Relaxed point defects in Sr2Hf3O8 (C2/m)

Each is one defect in a periodic cell, named by the atoms that it adds and removes. Nearby atoms may have rearranged, and its site needn't be the most stable one. Unless it was free, the lattice is the bulk crystal's, which may come from another functional.

One interstitial As atom (AsHf15O40Sr10, charge -3), loosely relaxed in r2SCAN:
66
Lattice="-7.8533 -3.2577 5.1049 2.0821 -3.2577 10.1967 -5.9296 9.7732 0.0043" pbc="T T T"
O -1.41 1.421 0.461
O -5.724 6.523 1.818
O -5.649 3.303 1.963
Hf -6.902 5.015 2.378
Hf -6.852 8.074 2.375
O -2.249 3.168 2.654
O -8.153 6.569 2.685
O -2.245 -0.015 2.93
Sr -10.165 6.543 4.027
Sr -4.182 3.399 4.142
O -0.456 -1.437 4.394
O -6.405 4.777 4.389
O -6.418 -1.799 4.546
O -6.425 2.015 4.543
Hf -1.894 -0.033 4.969
Hf -7.847 3.399 5.056
Sr -11.458 3.178 5.424
O -3.329 -1.413 5.531
O -3.295 1.408 5.541
O -9.215 1.87 5.5
O -9.273 4.76 5.548
Sr -5.545 0.074 5.774
O -3.328 5.072 5.776
Sr -5.385 6.533 5.846
O -7.483 -3.257 7.068
O -1.565 -0.08 7.072
O -7.583 3.298 7.103
O -7.517 0.007 7.278
O -7.514 6.488 7.291
Hf -2.847 -1.767 7.523
Hf -8.746 -1.554 7.552
Hf -2.962 1.535 7.581
Hf -8.893 1.56 7.55
Hf -2.791 4.623 7.632
Hf -8.934 4.953 7.597
O -4.201 -3.192 7.804
O -4.205 3.105 7.801
O -4.267 -0.105 8.021
O -4.007 6.532 8.029
As -10.886 3.238 8.223
Sr -6.098 -3.388 9.301
Sr -0.277 -0.031 9.348
Sr -6.156 3.251 9.268
O -8.27 1.866 9.463
O -8.273 4.639 9.498
O -8.342 -1.852 9.559
O -2.499 -1.515 9.559
O -2.517 1.209 9.583
Hf -3.957 -0.129 10.11
Hf -9.487 3.256 10.522
O -5.373 1.329 10.624
O -5.303 5.167 10.612
O -5.364 -1.479 10.74
O -11.154 4.707 10.9
Sr -1.683 -3.366 11.086
Sr -7.648 0.084 11.058
O -8.889 2.019 12.087
O -8.876 4.469 12.119
O -3.509 -2.89 12.692
Hf -4.688 -4.6 12.758
Hf -4.936 -1.561 12.766
O -9.421 -0.354 12.798
O -6.141 -3.144 13.028
O -6.181 0.131 13.182
O -10.273 1.889 14.689
Hf -11.697 3.289 15.173

One interstitial As atom (AsHf15O40Sr10, charge -1), loosely relaxed in r2SCAN:
66
Lattice="-7.8533 -3.2577 5.1049 2.0821 -3.2577 10.1967 -5.9296 9.7732 0.0043" pbc="T T T"
O -1.34 1.326 0.46
As -3.195 3.223 2.237
O -5.634 6.468 2.275
Hf -0.988 1.67 2.523
Hf -6.945 4.935 2.493
Hf -6.914 8.015 2.524
O -8.236 6.499 2.721
O -2.258 -0.075 3.018
Sr -10.147 6.488 4.271
O -6.39 -1.909 4.52
O -0.506 -1.503 4.517
O -6.504 1.836 4.521
O -6.492 4.701 4.504
Sr -4.413 3.251 4.777
Hf -1.886 -0.05 5.075
Hf -7.921 3.277 5.058
O -3.316 -1.462 5.631
O -9.269 1.899 5.585
O -3.345 1.299 5.659
O -9.305 4.683 5.661
O -3.31 5.173 5.667
Sr -5.566 -0.051 5.851
Sr -5.539 6.507 5.915
Sr -11.489 3.167 5.952
O -7.52 3.266 7.135
O -7.505 -3.295 7.162
O -1.567 -0.026 7.168
O -7.604 -0.009 7.257
O -7.504 6.518 7.42
Hf -2.886 -1.723 7.623
Hf -8.859 1.553 7.635
Hf -2.872 1.667 7.62
Hf -2.842 4.799 7.625
Hf -8.817 4.97 7.641
O -4.189 3.246 7.701
O -4.188 -3.258 7.835
O -4.252 -0.03 8.056
O -10.113 3.314 8.138
O -4.169 6.462 8.112
O -9.729 -0.02 8.762
Sr -6.151 -3.331 9.34
Sr -6.138 3.297 9.314
Sr -0.209 -0.024 9.408
O -8.26 -2.007 9.615
O -2.496 -1.408 9.62
O -2.528 1.393 9.611
O -8.252 1.979 9.609
O -8.351 4.742 9.638
Hf -3.981 -0.028 10.126
Hf -9.718 3.286 10.198
Hf -3.815 6.455 10.192
O -5.365 -1.46 10.705
O -5.36 1.414 10.674
O -5.25 5.066 10.734
O -11.179 4.668 10.77
Sr -7.562 -0.017 10.88
Sr -1.542 -3.19 11.045
O -3.723 -0.024 12.17
O -9.394 3.248 12.272
O -3.554 -3.253 12.517
O -9.437 -0.047 12.48
Hf -4.816 -4.819 12.748
Hf -4.875 -1.714 12.719
O -6.138 -3.305 12.973
O -6.204 0.001 13.193
O -10.25 1.767 14.713

One interstitial As atom (AsHf15O40Sr10, charge +1), loosely relaxed in r2SCAN:
66
Lattice="-7.8533 -3.2577 5.1049 2.0821 -3.2577 10.1967 -5.9296 9.7732 0.0043" pbc="T T T"
O -1.426 1.472 0.567
As -3.593 2.809 1.635
O -5.45 3.329 2.094
O -5.572 6.516 2.331
Hf -6.897 5.015 2.568
Hf -6.855 8.072 2.552
O -8.17 6.539 2.79
O -2.239 -0.059 3.026
O -2.328 3.356 2.984
Sr -10.162 6.507 4.287
O -6.434 -1.858 4.526
O -0.461 -1.405 4.534
O -6.442 1.839 4.533
Sr -4.341 3.279 4.62
O -6.464 4.685 4.557
Hf -1.931 -0.047 5.084
Hf -7.885 3.253 5.061
O -3.346 -1.443 5.649
O -3.37 1.343 5.613
O -9.293 4.647 5.639
O -9.25 1.828 5.651
O -3.342 5.168 5.669
Sr -5.588 -0.038 5.897
Sr -11.488 3.208 5.903
Sr -5.554 6.542 5.915
O -7.492 3.245 7.149
O -7.507 -3.197 7.18
O -1.603 -0.001 7.153
O -7.527 6.517 7.416
O -7.575 -0.018 7.454
Hf -2.896 -1.733 7.629
Hf -8.753 1.614 7.645
Hf -2.895 1.739 7.563
Hf -2.878 4.836 7.643
Hf -8.828 4.965 7.626
Hf -8.796 -1.611 7.687
O -4.215 3.286 7.697
O -4.197 -3.272 7.85
O -4.264 0.003 8.074
O -10.112 3.251 8.111
O -4.21 6.534 8.121
Sr -0.182 0.067 9.214
Sr -6.125 -3.241 9.413
Sr -6.113 3.289 9.351
O -2.558 1.499 9.536
O -2.508 -1.4 9.625
O -8.319 1.867 9.632
O -8.342 4.651 9.595
O -8.373 -1.856 9.665
Hf -3.933 0.066 10.056
Hf -9.761 3.264 10.179
O -11.166 4.679 10.743
O -5.232 -1.366 10.776
O -5.281 1.431 10.78
O -5.241 5.112 10.76
Sr -1.536 -3.35 11.008
Sr -7.47 0.011 11.011
O -9.413 3.257 12.267
O -3.487 -3.303 12.525
O -9.447 0.016 12.494
Hf -4.789 -4.826 12.724
Hf -4.75 -1.747 12.735
O -6.068 -3.24 12.904
O -6.063 -0.003 13.191
O -10.319 1.845 14.744
Hf -5.785 -6.49 15.278

One interstitial As atom (AsHf15O40Sr10, charge +3), loosely relaxed in r2SCAN:
66
Lattice="-7.8533 -3.2577 5.1049 2.0821 -3.2577 10.1967 -5.9296 9.7732 0.0043" pbc="T T T"
O -1.207 1.807 0.508
O -5.619 3.259 2.056
O -5.646 6.551 2.27
Hf -6.914 4.993 2.52
Hf -6.942 8.074 2.552
Hf -1.005 1.667 2.712
O -8.227 6.528 2.743
O -2.224 3.269 2.867
O -2.288 0.088 3.042
Sr -4.218 3.307 4.291
Sr -10.139 6.421 4.306
O -0.493 -1.394 4.507
O -6.376 -1.885 4.58
O -6.372 1.894 4.576
O -6.45 4.718 4.551
Hf -7.759 3.326 5.112
Hf -13.719 6.475 5.131
Hf -1.872 -0.024 5.154
As -7.928 0.024 5.387
O -3.275 -1.459 5.608
O -3.269 1.448 5.642
O -9.063 1.474 5.61
O -9.341 4.497 5.675
O -3.38 5.131 5.695
Sr -5.215 -0.005 5.81
Sr -11.558 3.215 5.918
Sr -5.579 6.553 5.956
O -7.573 -3.196 7.19
O -1.632 -0.028 7.165
O -7.568 3.214 7.207
O -7.514 0.016 7.298
O -7.571 6.467 7.427
Hf -2.959 -1.784 7.625
Hf -2.97 1.751 7.652
Hf -2.943 4.809 7.661
Hf -8.862 4.933 7.655
O -4.255 -3.311 7.774
Hf -8.849 1.605 7.84
O -4.257 3.276 7.858
O -4.244 -0.03 8.092
O -10.166 3.172 8.152
O -4.212 6.542 8.184
Sr -0.578 -0.021 9.237
Sr -6.138 -3.267 9.359
Sr -6.167 3.316 9.442
O -2.533 -1.463 9.617
O -2.529 1.393 9.639
O -8.439 4.673 9.642
O -8.307 -1.829 9.696
O -8.365 1.852 9.731
Hf -3.965 -0.025 10.168
Hf -9.833 3.293 10.277
O -5.332 -1.441 10.812
O -5.333 1.396 10.762
O -11.227 4.702 10.826
O -5.353 5.267 10.776
Sr -1.663 -3.273 11.033
Sr -7.518 0.007 11.146
O -9.463 3.265 12.315
O -3.55 -3.25 12.568
O -9.494 0.005 12.618
Hf -4.813 -4.813 12.797
Hf -4.798 -1.67 12.766
O -6.125 -3.245 13.257
O -6.115 0.003 13.284
O -10.329 1.821 14.79

One interstitial As atom (AsHf15O40Sr10, charge +5), loosely relaxed in r2SCAN:
66
Lattice="-7.8533 -3.2577 5.1049 2.0821 -3.2577 10.1967 -5.9296 9.7732 0.0043" pbc="T T T"
O -1.192 1.835 0.409
O -5.602 3.145 2.085
O -5.613 6.537 2.306
Hf -6.867 4.965 2.541
Hf -6.912 8.065 2.561
O -2.144 3.267 2.806
O -8.166 6.493 2.8
O -2.249 0.111 3.017
Sr -4.087 3.3 4.257
Sr -10.055 6.459 4.325
O -0.457 -1.37 4.491
O -6.356 4.516 4.542
O -6.681 -1.426 4.697
O -6.659 1.418 4.692
As -7.855 0 5.104
Hf -7.811 3.263 5.1
Hf -1.805 0.032 5.155
O -9.028 1.428 5.51
O -3.203 -1.417 5.6
O -9.298 4.48 5.625
O -3.212 1.494 5.675
O -3.288 5.111 5.702
Sr -11.577 3.311 5.886
Sr -5.566 6.485 5.874
Sr -5.111 0.009 5.95
O -7.451 0 6.92
O -7.55 -3.206 7.136
O -1.575 0.015 7.177
O -7.516 3.195 7.16
O -7.513 6.454 7.395
Hf -2.868 -1.785 7.609
Hf -8.799 4.925 7.62
O -4.181 -3.308 7.694
Hf -8.824 -1.608 7.736
Hf -8.799 1.6 7.738
Hf -2.9 1.786 7.689
Hf -2.899 4.846 7.684
O -4.186 3.318 7.909
O -4.194 -0.016 8.122
O -10.115 3.139 8.1
O -4.183 6.576 8.143
Sr -6.095 -3.271 9.25
Sr -0.657 -0.005 9.35
Sr -6.133 3.286 9.428
O -8.249 -1.783 9.609
O -2.557 -1.494 9.624
O -8.324 1.825 9.649
O -8.41 4.66 9.601
O -2.567 1.416 9.698
Hf -3.964 -0.033 10.144
Hf -9.776 3.258 10.205
Hf -3.888 6.504 10.203
O -5.372 -1.477 10.796
O -5.312 1.369 10.805
O -11.228 4.688 10.756
O -5.344 5.255 10.759
Sr -1.683 -3.303 11.041
Sr -7.525 0.012 11.151
O -9.436 3.374 12.309
O -3.625 -3.27 12.494
Hf -4.826 -4.86 12.662
Hf -4.798 -1.651 12.67
O -9.439 0.05 12.708
O -6.072 -0.05 13.266
O -6.172 -3.262 13.482
O -10.252 2.034 14.784

One interstitial As atom (AsHf15O40Sr10, charge -2, atomic moments summing to 0.6 μB), loosely relaxed in r2SCAN:
66
Lattice="-7.8533 -3.2577 5.1049 2.0821 -3.2577 10.1967 -5.9296 9.7732 0.0043" pbc="T T T"
O -1.41 1.41 0.454
O -5.694 6.521 1.831
O -5.655 3.299 1.971
Hf -6.9 5.013 2.385
Hf -6.844 8.074 2.377
O -2.243 3.158 2.657
O -8.137 6.569 2.694
O -2.232 -0.015 2.926
Sr -10.154 6.534 4.048
Sr -4.191 3.359 4.145
O -0.447 -1.436 4.397
O -6.423 4.772 4.412
O -6.419 -1.813 4.536
O -6.463 2 4.553
Hf -1.887 -0.036 4.972
Hf -7.856 3.396 5.054
Sr -11.459 3.171 5.411
O -3.327 -1.416 5.534
O -3.294 1.401 5.532
O -9.253 1.873 5.528
O -9.327 4.722 5.595
O -3.247 5.124 5.702
Sr -5.538 0.062 5.758
Sr -5.379 6.543 5.838
O -7.474 -3.262 7.056
O -1.574 -0.075 7.075
O -7.6 3.293 7.109
O -7.512 0 7.276
O -7.52 6.493 7.293
Hf -2.873 -1.741 7.529
Hf -8.751 -1.579 7.55
Hf -8.855 1.511 7.532
Hf -2.968 1.545 7.569
Hf -2.793 4.637 7.61
Hf -8.878 4.993 7.596
O -4.213 3.133 7.734
O -4.198 -3.206 7.809
O -4.273 -0.101 8.018
O -3.994 6.523 8.005
As -11.023 3.203 8.271
Sr -6.101 -3.367 9.316
Sr -0.283 -0.036 9.342
Sr -6.138 3.249 9.252
O -8.315 1.893 9.448
O -8.279 4.635 9.497
O -8.337 -1.856 9.555
O -2.505 -1.503 9.56
O -2.534 1.229 9.574
Hf -3.96 -0.118 10.115
O -5.376 1.341 10.632
Hf -9.426 3.286 10.601
O -5.3 5.154 10.61
O -5.375 -1.463 10.741
O -11.083 4.689 10.877
Sr -7.652 0.088 11.049
Sr -1.676 -3.343 11.092
O -8.859 2.033 12.112
O -8.833 4.486 12.151
O -3.516 -2.884 12.704
Hf -4.681 -4.594 12.765
Hf -4.952 -1.56 12.761
O -9.431 -0.338 12.795
O -6.147 -3.162 13.003
O -6.191 0.135 13.19
O -10.286 1.865 14.668
Hf -11.702 3.276 15.163

One interstitial As atom (AsHf15O40Sr10, atomic moments summing to 0.6 μB), loosely relaxed in r2SCAN:
66
Lattice="-7.8533 -3.2577 5.1049 2.0821 -3.2577 10.1967 -5.9296 9.7732 0.0043" pbc="T T T"
O -1.337 1.408 0.531
O -5.719 3.229 1.981
As -3.505 3.253 2.039
O -5.629 6.485 2.292
Hf -6.934 4.958 2.517
Hf -6.911 8.033 2.535
O -8.221 6.501 2.747
O -2.251 -0.041 3.016
O -2.016 3.258 3.344
Sr -10.151 6.472 4.292
O -6.397 -1.907 4.524
O -0.498 -1.472 4.519
O -6.482 1.827 4.522
O -6.493 4.671 4.526
Sr -4.395 3.258 4.762
Hf -1.898 -0.045 5.076
Hf -7.917 3.243 5.061
O -3.326 -1.451 5.618
O -3.342 1.321 5.645
O -9.238 1.804 5.658
O -9.308 4.631 5.662
O -3.304 5.159 5.669
Sr -5.572 -0.056 5.857
Sr -5.538 6.513 5.906
Sr -11.489 3.155 5.959
O -7.494 -3.281 7.177
O -1.582 -0.026 7.158
O -7.485 3.254 7.15
O -7.548 -0.017 7.358
O -7.511 6.514 7.398
Hf -2.904 -1.742 7.605
Hf -2.883 1.681 7.611
Hf -2.849 4.804 7.638
Hf -8.81 4.963 7.639
Hf -8.791 -1.611 7.661
Hf -8.76 1.591 7.673
O -4.199 3.254 7.688
O -4.196 -3.283 7.819
O -4.265 -0.028 8.043
O -10.082 3.273 8.143
O -4.185 6.481 8.123
Sr -0.228 -0.032 9.324
Sr -6.139 -3.319 9.361
Sr -6.112 3.301 9.35
O -8.285 -1.951 9.638
O -2.52 -1.417 9.588
O -2.546 1.398 9.592
O -8.247 1.938 9.639
O -8.339 4.717 9.63
Hf -3.989 -0.028 10.08
Hf -9.719 3.28 10.21
Hf -3.828 6.481 10.195
O -5.346 -1.445 10.727
O -5.337 1.406 10.716
O -11.167 4.659 10.765
O -5.268 5.106 10.751
Sr -1.55 -3.183 11.034
Sr -7.517 -0.014 10.954
O -9.394 3.241 12.285
O -3.539 -3.269 12.518
O -9.44 -0.037 12.502
Hf -4.801 -4.837 12.746
Hf -4.849 -1.741 12.724
O -6.12 -3.305 12.961
O -6.167 -0.017 13.203
O -10.288 1.782 14.736

One interstitial As atom (AsHf15O40Sr10, charge +2, atomic moments summing to 0.6 μB), loosely relaxed in r2SCAN:
66
Lattice="-7.8533 -3.2577 5.1049 2.0821 -3.2577 10.1967 -5.9296 9.7732 0.0043" pbc="T T T"
O -1.434 1.468 0.58
As -3.609 2.838 1.631
O -5.342 3.304 2.109
O -5.581 6.529 2.339
Hf -6.865 8.086 2.546
Hf -6.911 5.044 2.585
O -8.177 6.548 2.794
O -2.429 3.307 2.94
O -2.246 -0.004 3.008
Sr -10.162 6.515 4.302
O -6.434 -1.845 4.523
O -0.476 -1.386 4.523
O -6.465 1.831 4.536
O -6.487 4.683 4.567
Sr -4.384 3.289 4.709
Hf -1.935 -0.021 5.079
Hf -7.912 3.242 5.051
O -3.343 -1.425 5.643
O -3.354 1.367 5.645
O -9.304 1.81 5.649
O -9.301 4.64 5.639
O -3.342 5.168 5.68
Sr -5.584 -0.03 5.898
Sr -11.509 3.258 5.89
Sr -5.551 6.564 5.914
O -7.509 3.211 7.14
O -7.489 -3.198 7.174
O -1.594 -0.004 7.153
O -7.588 0.004 7.449
O -7.524 6.513 7.421
Hf -2.89 -1.735 7.613
Hf -8.761 1.633 7.638
Hf -2.867 1.733 7.595
Hf -2.87 4.832 7.647
Hf -8.835 4.969 7.622
Hf -8.72 -1.634 7.678
O -4.197 3.277 7.723
O -4.195 -3.27 7.843
O -4.272 0.014 8.064
O -10.123 3.246 8.106
O -4.196 6.549 8.112
Sr -0.149 0.019 9.178
Sr -6.114 -3.255 9.423
Sr -6.109 3.273 9.351
O -2.522 -1.401 9.621
O -2.51 1.43 9.588
O -8.345 1.841 9.624
O -8.331 4.63 9.582
O -8.364 -1.838 9.664
Hf -3.976 0.042 10.022
Hf -9.765 3.256 10.175
O -11.148 4.68 10.741
O -5.24 -1.366 10.787
O -5.257 1.426 10.8
O -5.242 5.118 10.752
Sr -1.531 -3.369 10.949
Sr -7.482 0.017 11.027
O -9.398 3.259 12.264
O -3.465 -3.264 12.513
O -9.428 0.015 12.542
Hf -4.744 -4.832 12.715
Hf -4.787 -1.763 12.744
O -6.061 -3.263 12.887
O -6.046 -0.005 13.18
O -10.32 1.862 14.743
Hf -5.786 -6.485 15.255

One interstitial As atom (AsHf15O40Sr10, charge +4, atomic moments summing to 0.8 μB), loosely relaxed in r2SCAN:
66
Lattice="-7.8533 -3.2577 5.1049 2.0821 -3.2577 10.1967 -5.9296 9.7732 0.0043" pbc="T T T"
Hf -5.919 9.739 0.022
O -1.163 1.84 0.437
O -5.624 3.198 2.08
O -5.649 6.554 2.293
Hf -6.916 5.001 2.536
Hf -6.948 8.081 2.571
O -2.21 3.271 2.815
O -8.224 6.522 2.787
O -2.279 0.112 3.036
Sr -4.178 3.281 4.284
Sr -10.131 6.458 4.343
O -0.491 -1.373 4.511
O -6.411 4.634 4.547
O -6.487 -1.724 4.632
O -6.481 1.713 4.638
Hf -7.788 3.312 5.112
As -7.883 0.019 5.174
Hf -1.857 0.012 5.165
O -9.012 1.437 5.534
O -3.257 -1.427 5.622
O -3.264 1.464 5.677
O -9.333 4.493 5.655
O -3.348 5.112 5.698
Sr -5.206 -0.003 5.928
Sr -11.578 3.265 5.914
Sr -5.584 6.527 5.922
O -7.578 -3.201 7.171
O -7.477 0.014 7.188
O -1.607 -0.004 7.191
O -7.562 3.212 7.19
O -7.549 6.46 7.428
Hf -2.922 -1.791 7.626
Hf -8.848 4.933 7.646
O -4.238 -3.305 7.73
Hf -2.947 1.765 7.683
Hf -2.939 4.812 7.672
Hf -8.832 -1.578 7.775
Hf -8.814 1.586 7.786
O -4.24 3.289 7.889
O -4.228 -0.026 8.121
O -10.149 3.155 8.125
O -4.202 6.55 8.166
Sr -6.13 -3.269 9.312
Sr -0.657 -0.02 9.346
Sr -6.169 3.305 9.444
O -2.572 -1.484 9.639
O -8.448 4.666 9.63
O -8.297 -1.797 9.658
O -2.572 1.401 9.69
O -8.365 1.837 9.692
Hf -3.998 -0.03 10.159
Hf -9.83 3.269 10.232
O -5.38 -1.462 10.829
O -5.342 1.385 10.793
O -11.247 4.697 10.812
O -5.366 5.268 10.777
Sr -1.686 -3.294 11.045
Sr -7.54 0.013 11.157
O -9.459 3.316 12.318
O -3.616 -3.258 12.521
Hf -4.797 -4.866 12.746
Hf -4.787 -1.635 12.732
O -9.477 0.019 12.676
O -6.101 -0.017 13.282
O -6.128 -3.253 13.518
O -10.303 1.91 14.788
